Relaxed structures: I4/mmm SrO2(001) on P21/c Mg3P2O8(011)

9 cells of SrO2(001) on 2 of Mg3P2O8(011), with [110] along [100]; the film is strained by +3.7% and −3.5% in the plane and +0.1% along its normal. The learned potential PET-MAD placed the film on the substrate, for up to three pairs of terminations. DFT then relaxed up to 6 Å on each side of the interface, with the rest of the substrate held and the rest of the film rigid, and the same atoms of each slab alone.

The interface (48 Mg, 236 O, 32 P and 54 Sr atoms), relaxed in r2SCAN+rVV10:
370
Lattice="5.07 0 0 -1.0412 22.1554 0 0 0 56" pbc="T T F"
O 1.07 3.239 6.611
O 0.55 14.317 6.611
Mg 4.545 2.599 7.541
Mg 4.024 13.677 7.541
O 1.568 5.566 7.567
O 1.047 16.643 7.567
P 1.59 4.057 7.796
P 1.07 15.135 7.796
O 3.035 3.645 8.188
O 2.515 14.723 8.188
O 4.354 0.876 8.349
O 3.833 11.954 8.349
Mg 0.912 6.877 8.717
Mg 0.391 17.954 8.717
O 0.615 3.669 8.96
O 0.095 14.746 8.96
O 4.203 6.221 9.403
O 2.358 8.016 9.437
O -0.215 8.538 9.405
O 3.682 17.299 9.403
O 1.837 19.093 9.437
O -0.736 19.616 9.405
P 4.372 0.793 9.862
P 3.751 7.594 9.929
P 3.851 11.871 9.862
P 3.231 18.672 9.929
Mg 4.024 4.168 9.964
Mg 3.503 15.246 9.964
Mg 1.254 9.693 10.13
Mg 0.734 20.771 10.13
O 0.721 0.405 10.351
O 2.827 10.844 10.412
O 0.2 11.483 10.351
O 2.306 21.922 10.412
O 3.885 2.12 10.534
O 3.365 13.198 10.534
O 2.429 4.826 11.088
O 1.909 15.904 11.088
Mg 2.187 1.356 11.3
Mg 1.667 12.434 11.3
O 3.72 7.566 11.471
O 3.199 18.643 11.471
O -0.015 4.789 11.764
O -0.536 15.867 11.764
P 1.406 4.385 12.149
O 1.087 9.29 12.072
P 0.885 15.463 12.149
O 0.566 20.367 12.072
O 1.443 2.858 12.337
O 0.922 13.936 12.337
Mg 3.578 5.827 12.517
Mg 3.058 16.905 12.517
Mg 4.47 8.615 12.939
Mg 3.949 19.693 12.939
O 2.077 0.481 13.136
O 1.556 11.559 13.136
P 1.579 10.037 13.335
P 1.059 21.115 13.335
O 1.91 5.089 13.437
O 1.39 16.167 13.437
O 2.994 9.629 13.732
O 2.473 20.706 13.732
O 4.352 6.915 13.963
O 3.831 17.992 13.963
Mg 1.313 1.979 14.127
Mg 0.793 13.057 14.127
O 0.553 9.618 14.396
O 0.033 20.695 14.396
O 4.706 1.15 14.914
O 4.185 12.227 14.914
O 0.159 3.511 15.011
O -0.361 14.589 15.011
O 2.789 2.85 15.075
O 2.268 13.928 15.075
P 4.203 2.487 15.513
Mg 1.754 4.662 15.504
P 4.375 6.837 15.495
Mg 4.029 10.2 15.504
P 3.683 13.564 15.513
Mg 1.234 15.739 15.504
P 3.854 17.914 15.495
Mg 3.508 21.278 15.504
O 0.719 6.473 15.934
O 0.199 17.551 15.934
O 3.349 5.812 15.998
O 2.828 16.89 15.998
O 3.872 8.174 16.094
O 3.352 19.251 16.094
O 2.434 10.783 16.612
O 1.914 21.861 16.612
Mg 2.195 7.344 16.882
Mg 1.674 18.422 16.882
O 4.227 2.408 17.046
O 3.706 13.486 17.046
O -0.007 10.772 17.276
O -0.527 21.85 17.276
O 1.598 4.234 17.572
O 1.077 15.312 17.572
P 1.408 10.364 17.673
P 0.887 21.442 17.673
O 1.431 8.842 17.872
O 0.911 19.92 17.872
Mg 4.109 0.708 18.069
Mg 3.588 11.786 18.069
Mg -0.08 3.515 18.461
Mg -0.6 14.593 18.461
O 2.077 6.459 18.657
O 1.556 17.536 18.657
P 2.1 4.937 18.857
P 1.58 16.015 18.857
O 1.911 11.067 18.958
O 1.39 22.144 18.958
O 3.515 4.529 19.254
O 2.994 15.606 19.254
O 4.872 1.815 19.484
O 4.352 12.892 19.484
Mg 1.313 7.957 19.648
Mg 0.793 19.035 19.648
O 1.074 4.517 19.918
O 0.553 15.595 19.918
O 4.706 7.127 20.436
O 4.185 18.205 20.436
O 0.159 9.489 20.532
O -0.361 20.566 20.532
O 2.789 8.828 20.596
O 2.268 19.905 20.596
P 4.895 1.736 21.017
Mg 4.549 5.1 21.026
P 4.203 8.464 21.035
Mg 1.754 10.639 21.026
P 4.375 12.814 21.017
Mg 4.029 16.178 21.026
P 3.683 19.542 21.035
Mg 1.234 21.717 21.026
O 3.869 0.712 21.519
O 1.24 1.373 21.455
O 3.349 11.79 21.519
O 0.719 12.451 21.455
O 4.393 3.073 21.616
O 3.872 14.151 21.616
O 2.955 5.683 22.134
O 2.434 16.761 22.134
Mg 2.715 2.244 22.403
Mg 2.195 13.321 22.403
O 4.227 8.386 22.567
O 3.706 19.464 22.567
O 0.514 5.672 22.797
O -0.007 16.75 22.797
O 1.598 10.211 23.093
O 1.077 21.289 23.093
P 1.929 5.264 23.195
P 1.408 16.341 23.195
O 1.952 3.742 23.394
O 1.431 14.819 23.394
Mg 4.109 6.686 23.591
Mg 3.588 17.764 23.591
Mg -0.056 9.468 24.011
Mg -0.618 20.547 24.017
O 2.537 1.359 24.209
O 2.087 12.436 24.198
P 2.119 10.911 24.382
P 1.557 21.987 24.389
O 2.421 5.999 24.468
O 1.905 17.09 24.455
O 3.541 10.496 24.762
O 2.978 21.594 24.786
O -0.754 18.838 25.044
O -0.181 7.719 25.059
Mg 1.787 2.864 25.233
Mg 1.419 13.976 25.249
O 1.101 10.454 25.447
O 0.531 21.516 25.448
O 0.078 2.073 26.003
O -0.263 13.192 26.049
O 0.643 4.417 26.145
O 0.28 15.545 26.117
O 3.263 3.782 26.22
O 2.898 14.909 26.154
Mg 2.241 5.567 26.412
Mg 1.811 16.758 26.429
Mg 5.034 0.097 26.615
P -0.216 7.68 26.599
Mg -0.463 11.166 26.558
P -0.731 18.757 26.595
P 4.686 3.391 26.708
P 4.306 14.546 26.671
O 0.751 18.534 27.003
O 3.744 6.732 27.107
O 1.171 7.248 27.108
O 4.423 9.053 27.142
O 3.409 17.676 27.093
O 3.833 20.12 27.134
O 3.213 0.072 27.482
O 2.918 11.653 27.481
Mg 1.875 20.11 27.489
Mg 2.642 8.355 27.804
O 4.709 3.305 28.211
O 4.316 14.504 28.184
O 0.933 0.759 28.339
O 0.548 11.584 28.399
P 2.302 0.163 28.737
P 2.033 11.235 28.664
O 2.146 9.732 28.967
Mg 4.262 12.865 29.138
O 1.059 20.838 29.135
Mg 4.761 1.871 29.543
O 3.016 1.012 29.79
O 2.624 12.022 29.855
O -0.133 13.146 30.949
O 0.636 0.637 31.029
O 4.261 3.263 30.997
O 4.116 7.834 31.093
O -0.224 17.721 31.151
O 1.602 5.502 31.251
O 2.258 15.311 31.285
O 2.387 20.171 31.344
Sr 4.067 10.32 31.397
Sr -0.118 20.206 31.402
O 1.375 10.304 31.655
Sr 1.475 3.035 32.046
Sr 4.1 5.504 31.993
Sr -0.339 15.367 31.998
Sr 1.629 7.942 32.127
Sr 1.92 12.808 32.148
Sr 2.35 17.75 32.079
Sr 3.617 0.343 32.212
O 4.426 12.77 32.298
O 4.007 2.899 32.437
O 1.099 0.544 32.452
O 4.188 7.962 32.593
O -0.124 17.851 32.646
O 1.542 5.426 32.75
O 2.16 15.311 32.781
O 2.857 20.134 32.766
O 2.201 10.359 32.882
O 4.444 10.423 34.549
O 0.019 20.29 34.55
O 3.651 0.602 34.575
O 1.384 2.96 34.556
O 4.064 5.439 34.556
O 1.646 7.878 34.569
O 2.013 12.871 34.572
O -0.357 15.274 34.556
O 2.35 17.756 34.565
Sr -0.179 17.793 35.238
Sr 1.155 0.506 35.347
Sr 3.912 3.024 35.347
Sr 1.528 5.475 35.313
Sr 4.212 7.977 35.255
Sr 1.854 10.392 35.309
Sr -0.52 12.832 35.343
Sr 2.19 15.315 35.3
Sr 2.518 20.204 35.283
O 3.732 0.543 36.046
O 1.363 3.005 36.046
O 4.064 5.467 36.046
O 1.695 7.928 36.046
O 4.396 10.39 36.046
O 2.027 12.852 36.046
O -0.342 15.313 36.046
O 2.359 17.775 36.046
O -0.01 20.237 36.046
O 1.197 0.544 37.872
O 3.898 3.005 37.872
O 1.529 5.467 37.872
O 4.23 7.929 37.872
O 1.861 10.39 37.872
O -0.508 12.852 37.872
O 2.193 15.314 37.872
O -0.176 17.776 37.872
O 2.525 20.237 37.872
Sr 3.732 0.544 38.621
Sr 1.363 3.005 38.621
Sr 4.064 5.467 38.621
Sr 1.695 7.929 38.621
Sr 4.396 10.39 38.621
Sr 2.027 12.852 38.621
Sr -0.342 15.314 38.621
Sr 2.359 17.776 38.621
Sr -0.01 20.237 38.621
O 1.197 0.543 39.37
O 3.898 3.005 39.37
O 1.529 5.467 39.37
O 4.23 7.928 39.37
O 1.861 10.39 39.37
O -0.508 12.852 39.37
O 2.193 15.313 39.37
O -0.176 17.775 39.37
O 2.525 20.237 39.37
O 3.732 0.544 41.196
O 1.363 3.005 41.196
O 4.064 5.467 41.196
O 1.695 7.929 41.196
O 4.396 10.39 41.196
O 2.027 12.852 41.196
O -0.342 15.314 41.196
O 2.359 17.776 41.196
O -0.01 20.237 41.196
Sr 1.197 0.544 41.946
Sr 3.898 3.005 41.946
Sr 1.529 5.467 41.946
Sr 4.23 7.929 41.946
Sr 1.861 10.39 41.946
Sr -0.508 12.852 41.946
Sr 2.193 15.314 41.946
Sr -0.176 17.776 41.946
Sr 2.525 20.237 41.946
O 3.732 0.543 42.695
O 1.363 3.005 42.695
O 4.064 5.467 42.695
O 1.695 7.928 42.695
O 4.396 10.39 42.695
O 2.027 12.852 42.695
O -0.342 15.313 42.695
O 2.359 17.775 42.695
O -0.01 20.237 42.695
O 1.197 0.544 44.521
O 3.898 3.005 44.521
O 1.529 5.467 44.521
O 4.23 7.929 44.521
O 1.861 10.39 44.521
O -0.508 12.852 44.521
O 2.193 15.314 44.521
O -0.176 17.776 44.521
O 2.525 20.237 44.521
Sr 3.722 0.545 45.26
Sr 1.353 3.007 45.26
Sr 4.054 5.468 45.26
Sr 1.685 7.93 45.26
Sr 4.386 10.392 45.26
Sr 2.017 12.853 45.26
Sr -0.352 15.315 45.26
Sr 2.349 17.777 45.26
Sr -0.02 20.239 45.26
O 1.182 0.548 46.011
O 3.883 3.01 46.011
O 1.514 5.472 46.011
O 4.215 7.934 46.011
O 1.846 10.395 46.011
O -0.523 12.857 46.011
O 2.178 15.319 46.011
O -0.191 17.78 46.011
O 2.51 20.242 46.011
O 3.729 0.54 47.846
O 1.36 3.001 47.846
O 4.061 5.463 47.846
O 1.692 7.925 47.846
O 4.393 10.387 47.846
O 2.023 12.848 47.846
O -0.345 15.31 47.846
O 2.355 17.772 47.846
O -0.014 20.233 47.846
Sr 1.191 0.539 48.557
Sr 3.892 3.001 48.557
Sr 1.523 5.463 48.557
Sr 4.224 7.924 48.557
Sr 1.855 10.386 48.557
Sr -0.514 12.848 48.557
Sr 2.187 15.309 48.557
Sr -0.182 17.771 48.557
Sr 2.519 20.233 48.557
O 3.724 0.537 49.354
O 1.355 2.999 49.354
O 4.056 5.46 49.354
O 1.687 7.922 49.354
O 4.388 10.384 49.354
O 2.019 12.846 49.354
O -0.35 15.307 49.354
O 2.351 17.769 49.354
O -0.018 20.231 49.354

The strained slab of I4/mmm SrO2(001) alone (108 O and 54 Sr atoms), relaxed in r2SCAN+rVV10:
162
Lattice="5.07 0 0 -1.0412 22.1554 0 0 0 32" pbc="T T F"
O 1.19 0.531 6.947
O 3.891 2.992 6.947
O 1.522 5.454 6.947
O 4.223 7.916 6.947
O 1.854 10.378 6.947
O -0.516 12.839 6.947
O 2.185 15.301 6.947
O -0.184 17.763 6.947
O 2.518 20.224 6.947
Sr 3.726 0.531 7.747
Sr 1.357 2.993 7.746
Sr 4.058 5.454 7.747
Sr 1.689 7.916 7.747
Sr 4.39 10.378 7.746
Sr 2.021 12.839 7.748
Sr -0.348 15.301 7.746
Sr 2.353 17.763 7.747
Sr -0.016 20.225 7.746
O 1.19 0.531 8.448
O 3.891 2.993 8.448
O 1.522 5.454 8.449
O 4.223 7.916 8.448
O 1.854 10.378 8.448
O -0.515 12.84 8.448
O 2.186 15.301 8.448
O -0.183 17.763 8.448
O 2.518 20.225 8.449
O 3.715 0.536 10.278
O 1.346 2.998 10.278
O 4.047 5.46 10.278
O 1.678 7.922 10.278
O 4.379 10.383 10.278
O 2.01 12.845 10.278
O -0.359 15.307 10.278
O 2.342 17.768 10.278
O -0.027 20.23 10.278
Sr 1.189 0.534 11.016
Sr 3.89 2.996 11.016
Sr 1.521 5.457 11.016
Sr 4.222 7.919 11.016
Sr 1.853 10.381 11.015
Sr -0.516 12.843 11.016
Sr 2.185 15.305 11.016
Sr -0.184 17.766 11.016
Sr 2.517 20.228 11.016
O 3.732 0.532 11.763
O 1.363 2.994 11.763
O 4.064 5.456 11.763
O 1.694 7.918 11.763
O 4.396 10.379 11.763
O 2.026 12.841 11.763
O -0.343 15.303 11.763
O 2.358 17.764 11.763
O -0.011 20.226 11.763
O 1.197 0.533 13.589
O 3.898 2.995 13.589
O 1.529 5.456 13.589
O 4.23 7.918 13.589
O 1.861 10.38 13.589
O -0.508 12.841 13.589
O 2.193 15.303 13.589
O -0.176 17.765 13.589
O 2.525 20.227 13.589
Sr 3.732 0.533 14.338
Sr 1.363 2.995 14.338
Sr 4.064 5.456 14.338
Sr 1.695 7.918 14.338
Sr 4.396 10.38 14.338
Sr 2.027 12.841 14.338
Sr -0.342 15.303 14.338
Sr 2.359 17.765 14.338
Sr -0.01 20.227 14.338
O 1.197 0.532 15.088
O 3.898 2.994 15.088
O 1.529 5.456 15.088
O 4.229 7.918 15.088
O 1.861 10.379 15.088
O -0.508 12.841 15.088
O 2.192 15.303 15.088
O -0.177 17.764 15.088
O 2.524 20.226 15.088
O 3.732 0.533 16.913
O 1.363 2.995 16.913
O 4.064 5.456 16.913
O 1.695 7.918 16.913
O 4.396 10.38 16.913
O 2.027 12.841 16.913
O -0.342 15.303 16.913
O 2.358 17.765 16.913
O -0.011 20.227 16.913
Sr 1.197 0.533 17.663
Sr 3.898 2.995 17.663
Sr 1.529 5.456 17.663
Sr 4.23 7.918 17.663
Sr 1.861 10.38 17.663
Sr -0.508 12.841 17.663
Sr 2.193 15.303 17.663
Sr -0.176 17.765 17.663
Sr 2.525 20.227 17.663
O 3.732 0.532 18.412
O 1.363 2.994 18.412
O 4.064 5.456 18.412
O 1.694 7.918 18.412
O 4.396 10.379 18.412
O 2.026 12.841 18.412
O -0.343 15.303 18.412
O 2.358 17.764 18.412
O -0.011 20.226 18.412
O 1.197 0.533 20.238
O 3.898 2.995 20.238
O 1.529 5.456 20.238
O 4.23 7.918 20.238
O 1.861 10.38 20.238
O -0.508 12.841 20.238
O 2.193 15.303 20.238
O -0.176 17.765 20.238
O 2.525 20.227 20.238
Sr 3.722 0.534 20.977
Sr 1.353 2.996 20.977
Sr 4.054 5.457 20.977
Sr 1.685 7.919 20.977
Sr 4.386 10.381 20.977
Sr 2.017 12.843 20.977
Sr -0.352 15.304 20.977
Sr 2.349 17.766 20.977
Sr -0.02 20.228 20.977
O 1.181 0.538 21.728
O 3.882 2.999 21.728
O 1.514 5.461 21.728
O 4.215 7.923 21.728
O 1.845 10.385 21.728
O -0.524 12.846 21.728
O 2.177 15.308 21.728
O -0.192 17.77 21.728
O 2.509 20.231 21.728
O 3.728 0.529 23.563
O 1.359 2.99 23.563
O 4.06 5.452 23.563
O 1.691 7.914 23.563
O 4.392 10.376 23.563
O 2.023 12.837 23.563
O -0.346 15.299 23.563
O 2.355 17.761 23.563
O -0.014 20.223 23.563
Sr 1.191 0.528 24.274
Sr 3.892 2.99 24.274
Sr 1.523 5.452 24.274
Sr 4.224 7.914 24.274
Sr 1.855 10.375 24.274
Sr -0.514 12.837 24.274
Sr 2.187 15.299 24.274
Sr -0.182 17.761 24.274
Sr 2.519 20.222 24.274
O 3.724 0.526 25.071
O 1.355 2.988 25.071
O 4.056 5.45 25.071
O 1.687 7.911 25.071
O 4.388 10.373 25.071
O 2.019 12.835 25.071
O -0.35 15.297 25.071
O 2.351 17.758 25.071
O -0.018 20.22 25.071
